Relaxed point defects in Cs2Sn2O3 (R-3m)

Each is one defect in a periodic cell, named by the atoms that it adds and removes. Nearby atoms may have rearranged, and its site needn't be the most stable one. Unless it was free, the lattice is the bulk crystal's, which may come from another functional.

One Sn vacancy (Cs16O24Sn15, charge -1, atomic moments summing to 0.7 μB), loosely relaxed in r2SCAN:
55
Lattice="-6.2451 -10.8169 0 -12.4902 0 0 -6.2451 -3.6056 -10.8867" pbc="T T T"
O -20.291 -11.712 -10.87
O -17.177 -11.713 -10.875
O -12.494 -9.041 -10.718
O -14.084 -6.287 -10.67
O -10.903 -6.287 -10.718
Sn -21.864 -12.625 -9.889
Sn -15.604 -12.633 -9.908
Sn -18.74 -7.208 -9.894
Sn -12.48 -7.213 -9.756
Cs -18.73 -10.814 -8.147
Cs -12.489 -10.931 -8.032
Cs -9.269 -5.356 -8.038
Cs -15.722 -5.348 -8.027
Sn -15.647 -9.038 -6.475
Sn -9.331 -9.041 -6.479
Sn -12.492 -3.576 -6.479
Cs -6.243 -6.918 -5.652
Cs -9.102 -1.951 -5.665
Cs -3.389 -1.956 -5.641
O -18.733 -12.606 -5.476
O -14.071 -9.853 -5.479
O -10.909 -9.858 -5.495
O -15.568 -7.251 -5.499
O -9.415 -7.259 -5.503
Cs -12.49 -7.217 -5.515
O -13.995 -4.519 -5.488
O -10.997 -4.523 -5.481
O -20.288 -9.912 -5.431
O -17.182 -9.91 -5.419
O -12.493 -12.357 -5.214
O -16.955 -4.639 -5.175
O -8.031 -4.637 -5.215
Sn -18.737 -10.827 -4.455
Sn -12.489 -10.61 -4.352
Sn -9.547 -5.517 -4.367
Sn -15.428 -5.52 -4.35
Cs -6.257 -3.594 -3.168
Cs -15.642 -9.041 -2.772
Cs -9.336 -9.033 -2.774
Cs -12.483 -3.574 -2.767
Sn -12.489 -7.214 -1.017
Sn -6.239 -7.15 -0.965
Sn -9.31 -1.839 -0.95
Sn -3.173 -1.842 -0.976
Cs -18.736 -10.817 -0.32
O -9.355 -10.81 -0.054
O -15.63 -10.806 -0.031
O -17.178 -8.126 -0.005
O -7.803 -8.127 -0.024
O -12.49 -5.403 -0.016
Cs -9.354 -5.403 -0.022
Cs -3.134 -5.405 -0.037
O -10.945 -2.682 -0.004
O -1.553 -2.684 -0.007
Cs -6.246 -0.014 -0.036

O in place of one Sn atom (Cs16O25Sn15, charge +2), loosely relaxed in r2SCAN:
56
Lattice="-6.2451 -10.8169 0 -12.4902 0 0 -6.2451 -3.6056 -10.8867" pbc="T T T"
Cs -15.595 -9.107 -10.881
O -23.433 -11.814 -10.805
O -14.033 -11.816 -10.772
O -17.188 -6.4 -10.839
O -10.891 -6.4 -10.849
O -12.482 -9.141 -10.655
Sn -18.756 -7.462 -10.072
Sn -21.806 -12.731 -9.939
Sn -15.672 -12.74 -9.939
Sn -12.499 -7.232 -9.847
Cs -9.206 -5.377 -8.251
Cs -18.719 -10.905 -8.226
Cs -15.789 -5.375 -8.239
Cs -12.482 -10.9 -8.076
Sn -12.503 -3.543 -6.558
Sn -15.64 -8.993 -6.499
Sn -9.299 -8.996 -6.503
O -6.287 -4.628 -6.229
Cs -12.495 -7.002 -6.047
O -18.761 -12.588 -5.572
O -15.659 -7.141 -5.566
O -9.311 -7.125 -5.641
O -5.024 -4.318 -5.556
O -17.154 -9.922 -5.478
O -14.141 -4.435 -5.524
O -10.874 -4.444 -5.538
O -7.81 -9.888 -5.419
O -14.053 -9.768 -5.391
O -10.932 -9.701 -5.418
O -7.46 -4.484 -5.25
Cs -8.982 -1.759 -5.174
Cs -3.458 -1.725 -5.186
Cs -6.232 -7.259 -5.122
Sn -18.717 -10.86 -4.494
Sn -15.638 -5.401 -4.534
Sn -9.377 -5.427 -4.54
Sn -12.483 -9.849 -4.129
O -12.478 -11.613 -3.35
Cs -12.493 -3.574 -2.87
Cs -15.841 -9.072 -2.711
Cs -9.136 -9.059 -2.701
Cs -6.209 -3.592 -2.682
Sn -12.489 -7.437 -1.181
Sn -9.392 -1.932 -1.035
Sn -3.119 -1.929 -1.043
Sn -6.253 -7.257 -0.892
O -12.494 -5.529 -0.497
Cs -6.253 -0.171 -0.316
O -14.082 -8.195 -0.198
O -10.901 -8.185 -0.182
Cs -12.493 -0.105 -0.182
O -9.408 -0.088 -0.086
O -3.08 -0.078 -0.115
Cs -15.643 -5.506 -0.011
O -14.03 -2.774 -0.008
O -7.828 -2.809 -0.025

O in place of one Sn atom (Cs16O25Sn15, charge +1, atomic moments summing to 0.7 μB), loosely relaxed in r2SCAN:
56
Lattice="-6.2451 -10.8169 0 -12.4902 0 0 -6.2451 -3.6056 -10.8867" pbc="T T T"
O -23.412 -11.773 -10.861
Cs -15.606 -9.06 -10.861
O -14.061 -6.353 -10.884
O -14.044 -11.772 -10.849
Cs -21.854 -9.063 -10.846
O -20.272 -6.327 -10.83
O -17.18 -6.339 -10.831
O -10.893 -6.341 -10.822
O -12.476 -9.078 -10.733
Sn -21.807 -12.695 -9.933
Sn -15.653 -12.692 -9.929
Sn -18.731 -7.321 -9.897
Sn -12.493 -7.203 -9.838
Cs -18.733 -10.901 -8.227
Cs -15.755 -5.348 -8.228
Cs -9.219 -5.342 -8.203
Cs -12.479 -10.924 -8.15
Sn -15.677 -9.023 -6.541
Sn -9.298 -9.015 -6.531
Sn -12.511 -3.57 -6.512
O -6.307 -4.625 -6.231
Cs -12.502 -7.05 -6.006
O -14.044 -9.843 -5.586
O -10.94 -9.824 -5.586
O -18.764 -12.624 -5.527
O -15.625 -7.199 -5.533
O -9.377 -7.19 -5.546
O -14.144 -4.478 -5.484
O -10.884 -4.478 -5.498
O -5.043 -4.373 -5.543
O -17.144 -9.96 -5.448
O -7.828 -9.93 -5.424
Cs -6.242 -7.284 -5.207
O -7.475 -4.545 -5.23
Cs -8.967 -1.809 -5.227
Cs -3.477 -1.771 -5.2
Sn -18.729 -10.879 -4.479
Sn -15.643 -5.458 -4.514
Sn -9.39 -5.463 -4.503
Sn -12.492 -9.993 -4.275
O -12.495 -11.836 -3.696
Cs -12.495 -3.612 -2.757
Cs -15.753 -9.046 -2.719
Cs -9.221 -9.035 -2.718
Cs -6.198 -3.636 -2.673
Sn -12.485 -7.281 -1.11
Sn -9.385 -1.896 -1.035
Sn -3.101 -1.896 -1.016
Sn -6.241 -7.22 -0.937
Cs -12.485 -10.919 -0.49
Cs -18.731 -10.866 -0.203
O -12.485 -5.452 -0.162
O -14.05 -8.16 -0.114
O -10.916 -8.158 -0.116
O -9.374 -0.045 -0.103
O -3.098 -0.037 -0.105

O in place of one Sn atom (Cs16O25Sn15, charge -3, atomic moments summing to 0.7 μB), relaxed in r2SCAN:
56
Lattice="-6.2451 -10.8169 0 -12.4902 0 0 -6.2451 -3.6056 -10.8867" pbc="T T T"
O -21.859 -14.4 -10.88
O -15.61 -14.398 -10.88
O -10.923 -11.709 -10.86
Cs -21.832 -8.99 -10.87
O -20.292 -11.711 -10.775
O -17.174 -11.713 -10.793
O -14.047 -11.714 -10.826
Cs -15.639 -8.99 -10.838
O -14.077 -6.298 -10.763
O -10.905 -6.293 -10.768
Cs -12.49 -3.602 -10.817
Cs -6.247 -3.637 -10.788
O -12.485 -9.041 -10.658
Sn -18.737 -7.083 -9.935
Sn -21.872 -12.619 -9.831
Sn -15.607 -12.621 -9.825
Sn -12.487 -7.175 -9.774
O -18.736 -5.639 -8.553
Cs -18.737 -10.751 -8.112
Cs -15.852 -5.295 -7.984
Cs -9.125 -5.294 -7.971
Cs -12.484 -10.921 -7.932
Sn -12.489 -3.549 -6.479
Sn -15.651 -9.023 -6.438
Sn -9.322 -9.022 -6.431
Cs -12.485 -7.187 -5.679
Cs -6.24 -6.718 -5.694
O -15.582 -7.195 -5.56
O -18.742 -12.544 -5.496
O -9.401 -7.196 -5.546
O -14.004 -4.469 -5.482
Cs -9.096 -1.953 -5.547
Cs -3.399 -1.965 -5.521
O -14.066 -9.781 -5.398
O -10.905 -9.788 -5.394
O -10.999 -4.472 -5.445
O -17.172 -9.87 -5.333
O -7.8 -9.866 -5.328
O -12.492 -12.307 -5.209
O -16.905 -4.584 -4.865
O -8.078 -4.57 -4.937
Sn -18.731 -10.81 -4.39
Sn -12.489 -10.59 -4.276
Sn -15.333 -5.555 -4.263
Sn -9.623 -5.54 -4.266
Cs -6.266 -3.524 -3.041
Cs -12.487 -3.57 -2.765
Cs -15.656 -9.019 -2.729
Cs -9.325 -9.011 -2.727
Sn -12.493 -7.251 -1.003
Sn -9.309 -1.79 -1.008
Sn -3.184 -1.786 -1.01
Sn -6.252 -7.148 -0.921
O -14.058 -2.739 -0.172
O -10.92 -2.741 -0.165
O -12.492 -5.405 -0.106
